Relaxed point defects in ZnMgAl2Ga2Te2Se6 (C2)

Each is one defect in a periodic cell, named by the atoms that it adds and removes. Nearby atoms may have rearranged, and its site needn't be the most stable one. Unless it was free, the lattice is the bulk crystal's, which may come from another functional.

One interstitial Al atom (Al9Ga8Mg4Se24Te8Zn4, charge +3), loosely relaxed in r2SCAN+rVV10:
57
Lattice="-8.2416 0 7.9882 -8.1988 0 -8.0595 -0.0214 -11.0588 8.0238" pbc="T T T"
Se -8.195 -1.255 -5.967
Se -8.255 -1.306 -2.149
Se -8.122 -6.881 -1.99
Ga -6.149 -2.46 -1.971
Se -12.239 -1.352 -2.034
Se -4.024 -1.357 -2.004
Te -10.254 -3.896 -0.249
Zn -12.168 -5.624 -0.049
Al -8.214 -5.526 -0.03
Zn -4.116 -5.503 -0.029
Al -4.099 -0.013 -0.013
Te -6.184 -3.909 0.151
Se -8.303 -6.856 1.942
Ga -6.205 -8.052 2.014
Se -12.322 -6.898 2.036
Ga -10.229 -2.683 2.014
Ga -2.172 -2.694 2.043
Al -14.403 -2.577 2.03
Se -12.379 -1.258 1.954
Se -4.141 -1.341 1.973
Se -4.101 -6.831 2.075
Se -8.244 -1.319 2.063
Se -10.146 -9.433 3.902
Al -12.24 -5.448 3.923
Se -6.068 -3.932 3.939
Mg -12.322 -10.813 3.952
Se -6.287 -9.373 4.043
Al -4.13 -5.369 3.997
Mg -0.144 -5.397 4.031
Mg -8.235 -5.329 3.999
Se -14.31 -3.985 3.977
Al -8.189 -10.791 4.069
Mg -4.12 -10.708 4.126
Se -10.424 -3.91 4.051
Se -2.207 -3.901 4.096
Ga -6.154 -2.453 5.814
Ga -10.27 -8.119 5.928
Se -4.115 -6.867 5.901
Se -12.363 -6.847 5.859
Se -8.276 -1.325 5.859
Ga -2.009 -8.105 5.972
Se -8.177 -6.9 6.033
Te -6.164 -9.477 7.817
Te -14.396 -9.383 7.763
Te -10.267 -3.902 7.774
Al -12.398 -10.984 7.878
Zn -8.259 -11.03 7.995
Al -8.361 -5.623 8.019
Te -6.179 -4.065 7.977
Te -10.338 -9.452 8.164
Te -2.094 -9.455 8.195
Ga -6.228 -8.162 10.044
Se -8.307 -6.91 9.988
Se -10.172 -9.418 11.937
Al -8.259 -10.872 11.982
Se -6.318 -9.461 12.064
Zn -8.246 -10.954 15.872

One interstitial Al atom (Al9Ga8Mg4Se24Te8Zn4, charge +2, atomic moments summing to 0.6 μB), loosely relaxed in r2SCAN+rVV10:
57
Lattice="-8.2416 0 7.9882 -8.1988 0 -8.0595 -0.0214 -11.0588 8.0238" pbc="T T T"
Se -8.148 -1.214 -5.969
Se -8.233 -1.263 -2.15
Se -8.127 -6.932 -2.007
Ga -6.152 -2.463 -1.986
Se -12.258 -1.325 -2.04
Se -4.046 -1.324 -2.007
Te -10.259 -3.899 -0.353
Zn -12.162 -5.616 -0.062
Al -8.245 -5.532 -0.078
Al -4.113 -0.022 0.017
Te -6.201 -3.93 0.127
Se -8.307 -6.83 1.929
Se -12.359 -1.283 1.946
Ga -6.203 -8.022 2.011
Se -12.308 -6.861 2.047
Ga -10.14 -2.757 2.015
Ga -2.163 -2.769 2.044
Al -14.392 -2.543 2.03
Se -4.183 -1.372 1.963
Se -4.099 -6.808 2.087
Se -8.162 -1.281 2.056
Mg -12.322 -10.827 3.908
Se -10.14 -9.44 3.904
Al -8.153 -10.771 4.042
Se -6.262 -9.334 4.046
Al -12.228 -5.442 3.968
Mg -8.271 -5.351 4.032
Se -14.319 -3.984 3.973
Se -6.089 -3.969 3.961
Mg -4.116 -10.717 4.08
Al -4.136 -5.392 4.053
Mg -0.189 -5.382 4.057
Se -10.425 -3.918 4.158
Se -2.256 -3.92 4.213
Ga -6.156 -2.462 5.815
Ga -10.289 -8.137 5.936
Se -12.405 -6.905 5.857
Se -4.154 -6.93 5.924
Se -8.255 -1.292 5.855
Ga -2.03 -8.137 5.973
Se -8.179 -6.946 6.042
Te -10.311 -3.912 7.656
Te -14.379 -9.365 7.768
Te -6.149 -9.442 7.826
Al -12.399 -10.994 7.905
Zn -12.362 -5.519 7.937
Zn -8.232 -11.001 8.013
Al -8.407 -5.603 7.986
Te -6.197 -4.061 7.98
Te -10.339 -9.455 8.178
Te -2.096 -9.467 8.207
Ga -6.221 -8.112 10.048
Se -8.311 -6.865 9.983
Se -10.16 -9.429 11.928
Al -8.217 -10.855 11.959
Se -6.292 -9.42 12.066
Zn -8.224 -10.939 15.886

Se in place of one Mg atom (Al8Ga8Mg3Se25Te8Zn4, charge +2), relaxed in r2SCAN+rVV10:
56
Lattice="-8.2416 0 7.9882 -8.1988 0 -8.0595 -0.0214 -11.0588 8.0238" pbc="T T T"
Se -8.205 -1.343 -5.99
Mg -8.194 -5.225 -4.074
Se -8.125 -6.838 -2.056
Ga -6.098 -2.558 -2.05
Se -8.205 -1.341 -2.14
Se -12.272 -1.326 -2.04
Se -4.016 -1.305 -1.985
Te -10.263 -3.908 -0.25
Al -8.234 -5.505 -0.089
Zn -4.123 -5.541 -0.016
Te -6.182 -3.939 0.167
Se -8.427 -6.989 1.895
Ga -10.252 -2.498 1.911
Se -12.359 -1.324 1.926
Se -4.195 -1.314 1.918
Ga -6.213 -8.179 2.036
Se -12.33 -6.852 2.03
Ga -2.113 -2.559 1.985
Se -4.169 -6.871 2.087
Se -8.168 -1.292 2.054
Mg -12.376 -10.833 3.937
Se -10.169 -9.499 3.873
Al -12.376 -5.42 3.948
Se -14.203 -3.874 3.906
Se -5.997 -3.799 3.892
Al -8.234 -10.943 3.958
Mg -4.113 -10.807 3.997
Se -6.326 -9.476 4.046
Al -4.09 -5.382 3.977
Se -8.255 -5.277 3.963
Se -10.41 -3.87 4.017
Se -2.221 -3.88 4.011
Ga -10.299 -8.185 5.865
Ga -2.012 -8.059 5.906
Se -12.326 -6.865 5.858
Se -4.127 -6.833 5.891
Se -8.279 -1.292 5.867
Se -8.12 -6.944 5.981
Ga -6.181 -2.497 5.984
Te -14.388 -9.438 7.762
Te -6.19 -9.384 7.82
Te -10.314 -3.932 7.753
Zn -16.456 -11.04 7.936
Al -12.339 -11.041 7.964
Zn -8.223 -11.041 7.957
Al -4.128 -10.986 7.997
Al -8.252 -5.479 7.992
Zn -4.135 -5.503 7.99
Te -10.283 -9.427 8.132
Te -6.206 -3.909 8.149
Te -2.045 -9.376 8.157
Se -8.323 -6.83 9.95
Ga -6.249 -8.07 10.065
Se -10.187 -9.422 11.911
Al -8.254 -10.851 11.987
Se -6.327 -9.418 12.061

Se in place of one Mg atom (Al8Ga8Mg3Se25Te8Zn4, charge -2), loosely relaxed in r2SCAN+rVV10:
56
Lattice="-8.2416 0 7.9882 -8.1988 0 -8.0595 -0.0214 -11.0588 8.0238" pbc="T T T"
Se -8.199 -1.204 -5.955
Mg -8.183 -5.232 -4.074
Se -8.198 -6.823 -2.093
Ga -6.171 -2.64 -2.091
Se -8.205 -1.265 -2.137
Se -4.104 -1.382 -1.981
Se -12.263 -1.227 -1.929
Te -10.25 -3.902 -0.206
Zn -12.31 -5.496 -0.023
Zn -4.087 -5.449 0.025
Al -4.261 -0.042 -0.028
Al -8.364 -5.715 0.082
Te -6.283 -4.021 0.09
Se -9.09 -7.491 1.463
Se -12.405 -1.306 1.939
Ga -2.068 -2.507 2.036
Se -4.186 -1.304 1.983
Se -12.423 -6.845 2.084
Ga -10.352 -2.641 2.077
Se -8.25 -1.336 2.075
Ga -6.074 -7.834 2.22
Se -3.857 -6.742 2.151
Se -7.562 -6.001 2.673
Se -14.257 -3.888 3.846
Mg -4.162 -10.854 4.026
Mg -12.367 -10.812 4.008
Al -8.221 -10.806 4.001
Se -10.196 -9.45 4.02
Al -12.289 -5.297 3.972
Al -4.01 -5.2 4.017
Se -10.319 -4.021 3.987
Se -5.917 -3.816 3.954
Se -6.279 -9.4 4.098
Se -2.078 -3.761 4.095
Ga -2.045 -8.066 5.833
Se -12.354 -6.789 5.891
Se -4.1 -6.774 5.872
Se -8.16 -1.281 5.915
Ga -10.211 -7.975 5.964
Se -8.211 -6.731 5.975
Ga -6.075 -2.586 5.956
Te -6.232 -9.4 7.837
Te -10.259 -3.842 7.811
Zn -16.379 -10.956 7.935
Te -14.379 -9.26 7.949
Zn -8.289 -11.034 8.015
Te -2.182 -9.594 7.95
Al -8.263 -5.54 7.966
Al -12.376 -10.935 8.051
Te -10.31 -9.387 8.162
Te -6.213 -3.924 8.182
Se -8.353 -6.823 9.992
Ga -6.292 -8.067 10.081
Se -10.206 -9.501 11.882
Al -8.253 -10.914 11.995
Se -6.355 -9.442 12.073

Se in place of one Mg atom (Al8Ga8Mg3Se25Te8Zn4, charge -4), loosely relaxed in r2SCAN+rVV10:
56
Lattice="-8.2416 0 7.9882 -8.1988 0 -8.0595 -0.0214 -11.0588 8.0238" pbc="T T T"
Se -8.196 -1.176 -5.938
Mg -8.213 -5.3 -4.067
Ga -6.17 -2.622 -2.13
Se -8.283 -1.385 -2.078
Se -8.192 -6.75 -1.982
Se -12.191 -1.418 -1.98
Se -4.089 -1.375 -2.019
Te -10.222 -3.919 -0.127
Al -4.238 -0.029 -0.074
Zn -12.298 -5.494 -0.01
Zn -4.021 -5.369 0.064
Te -6.232 -3.959 0.06
Al -8.285 -5.643 0.281
Se -8.985 -7.468 1.599
Se -12.422 -1.251 1.915
Se -4.144 -1.273 1.958
Ga -6.109 -7.921 2.123
Se -12.405 -6.825 2.081
Se -3.609 -6.549 2.122
Ga -10.393 -2.614 2.114
Ga -2.028 -2.505 2.061
Se -8.28 -1.306 2.069
Se -7.66 -5.711 2.688
Se -14.328 -3.904 3.816
Se -5.837 -3.772 3.869
Mg -4.244 -10.789 4.015
Al -12.339 -5.285 3.959
Al -3.921 -5.151 3.963
Mg -12.412 -10.875 4.06
Al -8.244 -10.867 4.102
Se -10.245 -9.51 4.07
Se -10.447 -3.926 4.062
Se -1.999 -3.7 4.148
Se -6.39 -9.499 4.348
Se -8.223 -1.417 5.832
Ga -2.011 -8.026 5.907
Se -12.346 -6.738 5.914
Se -4.065 -6.724 5.86
Ga -6.091 -2.634 5.899
Ga -10.245 -7.992 5.984
Se -8.254 -6.727 5.964
Te -14.407 -9.469 7.506
Te -6.242 -9.412 7.756
Te -10.178 -3.769 7.793
Zn -16.378 -11.04 7.862
Al -12.444 -11.019 7.914
Zn -8.326 -11.026 7.988
Te -2.155 -9.584 8.008
Al -8.282 -5.563 7.976
Te -6.231 -3.948 8.147
Te -10.391 -9.428 8.17
Ga -6.247 -8.156 10.036
Se -8.306 -6.869 9.976
Se -10.213 -9.482 11.946
Al -8.267 -10.918 12.018
Se -6.364 -9.45 12.092

Se in place of one Mg atom (Al8Ga8Mg3Se25Te8Zn4, charge +1, atomic moments summing to 0.6 μB), relaxed in r2SCAN+rVV10:
56
Lattice="-8.2416 0 7.9882 -8.1988 0 -8.0595 -0.0214 -11.0588 8.0238" pbc="T T T"
Se -8.198 -1.331 -5.992
Mg -8.21 -5.248 -4.06
Se -8.218 -1.316 -2.154
Se -8.131 -6.865 -2.072
Ga -6.124 -2.564 -2.061
Se -12.218 -1.318 -2.044
Se -4.049 -1.301 -1.979
Te -10.247 -3.936 -0.261
Al -8.221 -5.56 -0.076
Te -6.191 -3.943 0.148
Se -8.376 -6.945 1.883
Ga -10.296 -2.564 1.932
Se -12.373 -1.318 1.893
Se -4.18 -1.332 1.931
Ga -6.252 -8.122 1.996
Se -12.336 -6.854 2.022
Se -4.152 -6.873 2.049
Ga -2.094 -2.569 1.992
Se -8.207 -1.321 2.039
Al -8.227 -10.911 3.946
Mg -12.359 -10.834 3.936
Se -10.169 -9.472 3.866
Al -12.402 -5.372 3.912
Se -14.279 -3.872 3.893
Se -5.949 -3.852 3.889
Mg -4.137 -10.826 3.981
Se -6.322 -9.45 4.013
Al -4.059 -5.406 3.952
Se -2.203 -3.892 4.014
Se -10.577 -3.792 4.025
Se -8.228 -5.007 4.428
Se -12.345 -6.837 5.829
Ga -10.316 -8.152 5.856
Ga -2.012 -8.088 5.899
Se -4.117 -6.854 5.872
Ga -6.107 -2.526 5.944
Se -8.223 -1.323 5.853
Se -8.132 -6.932 6.03
Te -14.384 -9.435 7.739
Te -6.178 -9.409 7.813
Te -10.285 -3.923 7.756
Zn -12.354 -5.514 7.949
Al -12.34 -11.029 7.951
Zn -8.232 -11.041 7.96
Al -4.135 -11.006 8.01
Al -8.246 -5.504 8.02
Zn -4.123 -5.515 7.974
Te -10.29 -9.417 8.117
Te -2.049 -9.408 8.145
Te -6.194 -3.922 8.129
Se -8.31 -6.848 9.98
Ga -6.235 -8.093 10.054
Se -10.19 -9.465 11.911
Al -8.25 -10.888 11.97
Se -6.328 -9.445 12.048
Zn -8.238 -11.046 15.974

Se in place of one Mg atom (Al8Ga8Mg3Se25Te8Zn4, charge -1, atomic moments summing to 0.6 μB), loosely relaxed in r2SCAN+rVV10:
56
Lattice="-8.2416 0 7.9882 -8.1988 0 -8.0595 -0.0214 -11.0588 8.0238" pbc="T T T"
Se -8.19 -1.241 -5.952
Mg -8.171 -5.249 -4.073
Se -8.202 -6.833 -2.058
Ga -6.175 -2.632 -2.099
Se -8.216 -1.282 -2.127
Se -4.095 -1.393 -1.972
Se -12.283 -1.222 -1.942
Te -10.293 -3.846 -0.207
Al -8.41 -5.616 0.026
Zn -12.341 -5.468 -0.043
Zn -4.095 -5.464 -0.008
Al -4.249 -0.058 -0.014
Te -6.274 -4.009 0.097
Se -9.064 -7.425 1.511
Ga -2.068 -2.531 2.034
Se -12.415 -1.301 1.952
Se -4.183 -1.325 1.991
Se -12.39 -6.821 2.058
Se -3.92 -6.742 2.144
Ga -10.348 -2.604 2.098
Se -8.239 -1.327 2.08
Ga -6.062 -7.928 2.266
Se -7.543 -5.966 2.666
Se -14.242 -3.899 3.854
Mg -4.141 -10.854 4.04
Mg -12.373 -10.81 3.994
Al -8.232 -10.846 3.999
Se -10.188 -9.455 3.988
Al -12.262 -5.293 3.968
Al -4.02 -5.203 4.029
Se -10.271 -4.034 3.976
Se -5.933 -3.819 3.96
Se -6.291 -9.428 4.144
Se -2.079 -3.788 4.094
Ga -2.062 -8.064 5.846
Ga -10.206 -7.992 5.945
Se -12.344 -6.802 5.871
Se -8.18 -6.771 5.943
Se -4.115 -6.772 5.882
Se -8.185 -1.26 5.914
Ga -6.108 -2.565 5.96
Te -6.21 -9.411 7.839
Te -10.268 -3.868 7.802
Al -8.252 -5.537 7.93
Zn -16.387 -10.977 7.957
Zn -8.28 -11.031 8.019
Te -2.174 -9.586 7.969
Te -14.391 -9.266 7.961
Al -12.373 -10.946 8.052
Te -10.31 -9.389 8.151
Te -6.23 -3.901 8.18
Se -8.33 -6.819 9.966
Ga -6.27 -8.074 10.074
Se -10.204 -9.473 11.884
Al -8.25 -10.891 11.993
Se -6.348 -9.419 12.08

Se in place of one Mg atom (Al8Ga8Mg3Se25Te8Zn4, charge -3, atomic moments summing to 0.6 μB), relaxed in r2SCAN+rVV10:
56
Lattice="-8.2416 0 7.9882 -8.1988 0 -8.0595 -0.0214 -11.0588 8.0238" pbc="T T T"
Se -8.188 -1.196 -5.951
Mg -8.191 -5.279 -4.059
Ga -6.162 -2.63 -2.128
Se -8.233 -1.316 -2.123
Se -8.185 -6.773 -2.003
Se -12.231 -1.363 -1.968
Se -4.096 -1.361 -2.025
Te -10.24 -3.906 -0.151
Al -4.235 -0.034 -0.062
Zn -12.297 -5.506 -0.017
Zn -4.043 -5.426 0.04
Te -6.224 -3.967 0.066
Al -8.302 -5.646 0.216
Se -9 -7.451 1.571
Se -12.414 -1.283 1.933
Ga -2.039 -2.503 2.047
Se -4.161 -1.292 1.959
Ga -6.222 -7.794 2.136
Se -12.408 -6.845 2.086
Se -3.808 -6.699 2.123
Ga -10.369 -2.614 2.106
Se -8.253 -1.324 2.082
Se -7.62 -5.73 2.723
Se -14.289 -3.903 3.818
Se -5.85 -3.787 3.894
Mg -12.398 -10.865 4.035
Al -8.224 -10.827 4.035
Mg -4.21 -10.788 4.005
Se -10.232 -9.496 4.046
Al -12.314 -5.295 3.966
Al -3.958 -5.212 3.969
Se -10.408 -3.946 4.047
Se -6.345 -9.401 4.139
Se -2.042 -3.754 4.107
Ga -2.013 -8.045 5.905
Se -12.355 -6.771 5.9
Se -4.075 -6.755 5.867
Ga -6.106 -2.625 5.927
Se -8.206 -1.352 5.871
Ga -10.233 -7.998 5.973
Se -8.238 -6.741 5.974
Te -14.364 -9.393 7.747
Te -6.229 -9.415 7.795
Te -10.223 -3.818 7.81
Zn -16.366 -10.998 7.891
Al -12.403 -11.008 7.969
Zn -8.292 -11.043 8.005
Te -2.157 -9.587 8.011
Al -8.276 -5.567 7.978
Te -10.344 -9.43 8.16
Te -6.216 -3.956 8.157
Se -8.351 -6.86 9.992
Ga -6.274 -8.113 10.059
Se -10.202 -9.477 11.937
Al -8.261 -10.913 12.01
Se -6.357 -9.451 12.091

Se in place of one Ga atom (Al8Ga7Mg4Se25Te8Zn4, charge +1), loosely relaxed in r2SCAN+rVV10:
56
Lattice="-8.2416 0 7.9882 -8.1988 0 -8.0595 -0.0214 -11.0588 8.0238" pbc="T T T"
Se -8.172 -1.312 -5.942
Mg -8.204 -5.297 -4.075
Se -8.158 -6.882 -2.052
Ga -6.14 -2.595 -2.075
Se -8.252 -1.367 -2.098
Se -4.042 -1.392 -1.977
Se -12.28 -1.34 -2.037
Te -10.272 -3.946 -0.19
Al -8.218 -5.52 -0.107
Al -12.311 -0.01 -0.063
Zn -8.248 -0.002 -0.016
Al -4.124 -0.031 -0.021
Te -6.188 -3.932 0.158
Se -8.383 -6.883 1.891
Se -12.423 -1.329 1.918
Se -12.336 -6.855 2.049
Se -3.881 -6.718 2.035
Ga -10.324 -2.56 2.011
Ga -2.075 -2.563 2.038
Se -4.169 -1.355 1.96
Se -6.141 -8.062 2.069
Se -8.226 -1.331 2.086
Mg -12.341 -10.84 3.943
Se -10.164 -9.457 3.919
Al -12.348 -5.356 3.943
Se -14.275 -3.915 3.899
Se -6.047 -3.925 3.925
Al -8.278 -10.946 4.03
Mg -4.11 -10.88 4.03
Mg -8.232 -5.294 3.989
Al -4.071 -5.302 4.011
Se -10.414 -3.926 3.999
Se -2.153 -3.867 4.074
Se -6.334 -9.534 4.253
Ga -10.259 -8.102 5.915
Ga -2.053 -8.103 5.947
Se -12.346 -6.838 5.851
Se -4.134 -6.835 5.875
Ga -6.157 -2.595 5.946
Se -8.226 -1.294 5.906
Se -8.172 -6.88 5.999
Te -14.409 -9.434 7.693
Te -6.184 -9.483 7.839
Te -10.226 -3.886 7.789
Zn -12.314 -5.437 7.883
Al -8.231 -5.544 7.979
Zn -4.155 -5.533 8
Zn -0.073 -11.041 8.051
Te -10.331 -9.436 8.144
Te -2.132 -9.444 8.172
Te -6.206 -3.927 8.172
Se -8.309 -6.879 9.957
Ga -6.225 -8.109 10.059
Se -10.2 -9.461 11.945
Al -8.264 -10.892 12.005
Se -6.324 -9.466 12.074

Se in place of one Al atom (Al7Ga8Mg4Se25Te8Zn4, charge +3), relaxed in r2SCAN+rVV10:
56
Lattice="-8.2416 0 7.9882 -8.1988 0 -8.0595 -0.0214 -11.0588 8.0238" pbc="T T T"
Se -8.25 -1.33 -5.955
Mg -8.206 -5.292 -4.095
Se -8.159 -1.252 -2.116
Se -3.907 -1.287 -2.11
Se -8.158 -6.884 -1.957
Ga -6.028 -2.4 -2.049
Se -12.193 -1.578 -1.809
Te -10.437 -3.604 -0.47
Se -8.206 -5.367 -0.053
Zn -12.362 -5.471 -0.027
Zn -0.013 -0.01 0.008
Te -5.942 -3.537 0.418
Se -4.254 -1.585 1.703
Se -8.264 -6.858 1.832
Ga -6.104 -8.134 1.896
Ga -2.026 -2.723 1.92
Ga -10.404 -2.43 1.975
Se -12.523 -1.299 2.007
Se -12.264 -6.808 2.064
Se -4.084 -6.824 2.058
Se -8.282 -1.272 2.073
Se -10.295 -9.559 3.949
Se -10.402 -3.916 3.868
Al -8.273 -10.874 3.96
Mg -4.138 -10.669 3.978
Se -6.386 -9.351 3.955
Al -4.125 -5.396 4.005
Al -12.346 -5.33 3.971
Mg -8.251 -5.296 4.006
Se -6.056 -3.948 4.019
Se -2.201 -3.94 3.986
Mg -4.146 -0.052 4.012
Se -14.293 -3.914 4.069
Ga -10.382 -8.133 5.933
Se -8.243 -6.977 5.946
Se -12.432 -6.79 5.895
Se -8.204 -1.325 5.906
Se -4.142 -6.822 5.954
Ga -2.118 -8.13 6.077
Ga -6.213 -2.702 6.074
Te -14.402 -9.481 7.684
Te -10.173 -3.982 7.673
Te -6.155 -9.433 7.794
Al -4.128 -11.037 7.876
Zn -8.254 -10.975 8.005
Al -8.238 -5.707 7.978
Zn -12.288 -5.451 7.973
Al -12.373 -11.054 8.063
Te -10.356 -9.438 8.177
Te -2.1 -9.473 8.29
Te -6.289 -4.002 8.293
Ga -6.119 -8.135 10.046
Se -8.252 -6.972 10.011
Al -8.232 -10.881 12.029
Se -6.226 -9.543 12.042
Se -10.123 -9.37 12.022

Se in place of one Al atom (Al7Ga8Mg4Se25Te8Zn4, charge +1), relaxed in r2SCAN+rVV10:
56
Lattice="-8.2416 0 7.9882 -8.1988 0 -8.0595 -0.0214 -11.0588 8.0238" pbc="T T T"
Se -8.208 -1.309 -5.956
Mg -8.23 -5.26 -4.147
Se -8.147 -6.977 -2.261
Ga -6.141 -2.514 -2.086
Se -8.231 -1.283 -2.121
Se -12.24 -1.375 -1.977
Se -4.021 -1.368 -1.985
Te -10.256 -3.825 -0.31
Zn -12.325 -5.51 -0.055
Zn -8.224 -11.026 -0.034
Se -8.205 -5.579 -0.039
Zn -4.116 -5.506 -0.014
Te -6.162 -3.794 0.232
Se -12.41 -1.37 1.9
Se -4.192 -1.373 1.909
Ga -2.085 -2.576 2.02
Ga -10.298 -2.529 2.008
Ga -6.2 -8.133 2.086
Se -12.308 -6.825 2.058
Se -4.139 -6.833 2.093
Se -8.213 -1.298 2.064
Se -8.333 -6.976 2.186
Se -10.189 -9.458 3.921
Se -14.285 -3.901 3.942
Mg -12.339 -10.896 3.958
Al -8.24 -10.881 3.974
Mg -4.125 -10.887 3.986
Al -12.343 -5.332 3.958
Al -4.125 -5.347 3.994
Se -10.405 -3.9 3.979
Se -6.05 -3.896 3.967
Se -2.202 -3.9 4.034
Se -6.282 -9.492 4.076
Mg -8.218 -5.263 4.076
Ga -10.295 -8.099 5.927
Ga -2.076 -8.13 5.905
Se -12.378 -6.816 5.864
Se -4.129 -6.825 5.901
Se -8.232 -1.302 5.893
Se -8.183 -6.914 6.021
Ga -6.156 -2.566 5.978
Te -14.405 -9.417 7.81
Te -6.156 -9.433 7.816
Te -10.263 -3.939 7.8
Al -12.371 -11.033 7.986
Zn -8.248 -10.99 7.998
Al -4.125 -11.039 7.984
Al -8.238 -5.58 7.989
Te -10.339 -9.427 8.153
Te -2.094 -9.423 8.164
Te -6.215 -3.936 8.181
Ga -6.193 -8.107 10.046
Se -8.295 -6.91 9.958
Se -10.204 -9.492 11.911
Al -8.24 -10.882 12.005
Se -6.291 -9.468 12.046

Se in place of one Al atom (Al7Ga8Mg4Se25Te8Zn4, charge +2, atomic moments summing to 0.6 μB), relaxed in r2SCAN+rVV10:
56
Lattice="-8.2416 0 7.9882 -8.1988 0 -8.0595 -0.0214 -11.0588 8.0238" pbc="T T T"
Se -8.224 -1.31 -5.955
Mg -8.225 -5.29 -4.114
Se -8.125 -6.98 -2.125
Ga -6.127 -2.473 -2.08
Se -8.225 -1.266 -2.116
Se -4.001 -1.348 -2.016
Se -12.221 -1.448 -1.942
Te -10.308 -3.759 -0.351
Zn -8.233 -11.037 -0.031
Zn -12.347 -5.51 -0.047
Se -8.205 -5.471 -0.034
Zn -4.086 -5.493 -0.011
Te -6.108 -3.724 0.296
Se -4.214 -1.442 1.86
Se -12.444 -1.349 1.927
Ga -6.145 -8.146 2.016
Se -8.306 -6.939 2.019
Ga -2.07 -2.619 1.99
Ga -10.323 -2.479 2.01
Se -12.302 -6.817 2.064
Se -4.114 -6.828 2.083
Se -8.222 -1.284 2.064
Se -10.216 -9.468 3.911
Se -10.398 -3.906 3.942
Mg -12.346 -10.958 3.959
Al -8.253 -10.872 3.969
Mg -4.136 -10.819 3.985
Se -6.319 -9.432 4.043
Al -4.122 -5.359 4
Al -12.347 -5.323 3.963
Mg -8.229 -5.277 4.046
Se -14.301 -3.909 3.981
Se -6.054 -3.918 3.979
Se -2.196 -3.917 4.022
Ga -10.323 -8.11 5.926
Se -12.392 -6.801 5.873
Se -4.12 -6.827 5.918
Se -8.22 -1.306 5.897
Ga -2.086 -8.149 5.963
Se -8.204 -6.933 5.991
Ga -6.172 -2.611 6.006
Te -14.399 -9.448 7.766
Te -6.153 -9.436 7.8
Te -10.235 -3.949 7.753
Al -12.365 -11.05 7.996
Zn -8.257 -10.973 8
Al -4.13 -11.047 7.964
Al -8.237 -5.619 7.984
Te -10.352 -9.426 8.161
Te -2.1 -9.441 8.21
Te -6.237 -3.954 8.221
Ga -6.168 -8.13 10.044
Se -8.274 -6.934 9.976
Se -10.182 -9.452 11.94
Al -8.239 -10.879 12.013
Se -6.28 -9.473 12.067

Te in place of one Mg atom (Al8Ga8Mg3Se24Te9Zn4, charge +2), relaxed in r2SCAN+rVV10:
56
Lattice="-8.2416 0 7.9882 -8.1988 0 -8.0595 -0.0214 -11.0588 8.0238" pbc="T T T"
Se -8.178 -1.334 -5.973
Mg -8.191 -5.292 -4.056
Se -8.229 -1.33 -2.127
Se -8.136 -6.886 -2.038
Ga -6.135 -2.564 -2.039
Se -12.214 -1.316 -2.018
Se -4.039 -1.339 -1.983
Te -10.272 -3.923 -0.221
Al -8.241 -5.523 -0.098
Zn -4.114 -5.525 -0.016
Te -6.197 -3.954 0.171
Se -8.391 -7.03 1.867
Ga -10.315 -2.497 1.935
Se -12.409 -1.315 1.919
Se -4.162 -1.348 1.941
Ga -6.165 -8.201 2.033
Se -12.328 -6.864 2.048
Ga -2.069 -2.573 2.015
Se -4.143 -6.862 2.086
Se -8.203 -1.325 2.069
Mg -12.361 -10.846 3.941
Se -10.167 -9.486 3.885
Se -14.273 -3.882 3.918
Se -5.844 -3.748 3.916
Al -8.231 -10.931 3.973
Mg -4.122 -10.829 4.012
Al -12.434 -5.409 3.951
Al -4.015 -5.396 3.995
Te -8.22 -5.231 3.97
Se -2.155 -3.899 4.038
Se -10.578 -3.79 4.044
Se -6.318 -9.465 4.061
Ga -10.331 -8.202 5.894
Ga -2.028 -8.103 5.93
Se -12.341 -6.856 5.867
Se -4.129 -6.853 5.899
Se -8.242 -1.322 5.882
Ga -6.117 -2.48 6.013
Se -8.128 -6.997 6.052
Te -14.385 -9.433 7.749
Te -6.172 -9.436 7.836
Te -10.283 -3.939 7.78
Zn -16.447 -11.049 7.946
Zn -8.233 -11.053 7.982
Al -12.34 -11.029 7.973
Al -4.126 -11.042 8.01
Al -8.24 -5.502 8.033
Zn -4.134 -5.527 8.002
Te -10.289 -9.428 8.165
Te -2.065 -9.427 8.166
Te -6.196 -3.925 8.155
Se -8.307 -6.877 9.968
Ga -6.228 -8.114 10.068
Se -10.189 -9.456 11.93
Al -8.253 -10.882 11.998
Se -6.325 -9.45 12.069

Te in place of one Mg atom (Al8Ga8Mg3Se24Te9Zn4, charge +1, atomic moments summing to 0.6 μB), relaxed in r2SCAN+rVV10:
56
Lattice="-8.2416 0 7.9882 -8.1988 0 -8.0595 -0.0214 -11.0588 8.0238" pbc="T T T"
Se -8.168 -1.335 -5.989
Mg -8.199 -5.298 -4.025
Ga -6.139 -2.575 -2.065
Se -8.228 -1.32 -2.147
Se -8.143 -6.888 -2.024
Se -12.183 -1.296 -2.014
Se -4.058 -1.331 -1.983
Te -10.255 -3.947 -0.255
Al -8.225 -5.562 -0.04
Zn -4.117 -5.52 -0.024
Te -6.193 -3.946 0.143
Se -8.345 -6.904 1.947
Ga -10.354 -2.535 1.907
Se -4.139 -1.355 1.936
Se -12.434 -1.313 1.892
Ga -6.244 -8.118 2.02
Se -12.336 -6.881 2.033
Ga -2.051 -2.584 2.006
Se -4.133 -6.88 2.061
Se -8.237 -1.347 2.052
Mg -12.34 -10.849 3.936
Se -10.16 -9.472 3.877
Al -12.444 -5.396 3.913
Se -14.312 -3.892 3.893
Se -5.809 -3.77 3.865
Al -8.223 -10.917 3.953
Mg -4.14 -10.84 3.993
Se -6.317 -9.458 4.028
Al -4.007 -5.411 3.961
Se -2.15 -3.907 4.03
Se -10.69 -3.746 3.994
Te -8.229 -4.944 4.45
Se -12.337 -6.841 5.843
Ga -10.326 -8.191 5.89
Ga -2.018 -8.124 5.929
Se -4.113 -6.871 5.87
Se -8.19 -1.34 5.862
Ga -6.054 -2.514 5.962
Se -8.121 -7.051 6.118
Te -6.171 -9.458 7.839
Te -14.397 -9.42 7.756
Te -10.268 -3.955 7.774
Zn -8.248 -11.057 7.975
Al -12.359 -11.008 7.971
Al -4.121 -11.047 8.008
Zn -4.11 -5.548 7.982
Al -8.246 -5.559 8.052
Te -6.19 -3.965 8.122
Te -10.3 -9.426 8.16
Te -2.075 -9.446 8.164
Se -8.298 -6.887 10.017
Ga -6.228 -8.134 10.069
Se -10.19 -9.485 11.928
Al -8.252 -10.907 11.98
Se -6.32 -9.479 12.067
Zn -8.245 -11.047 15.984
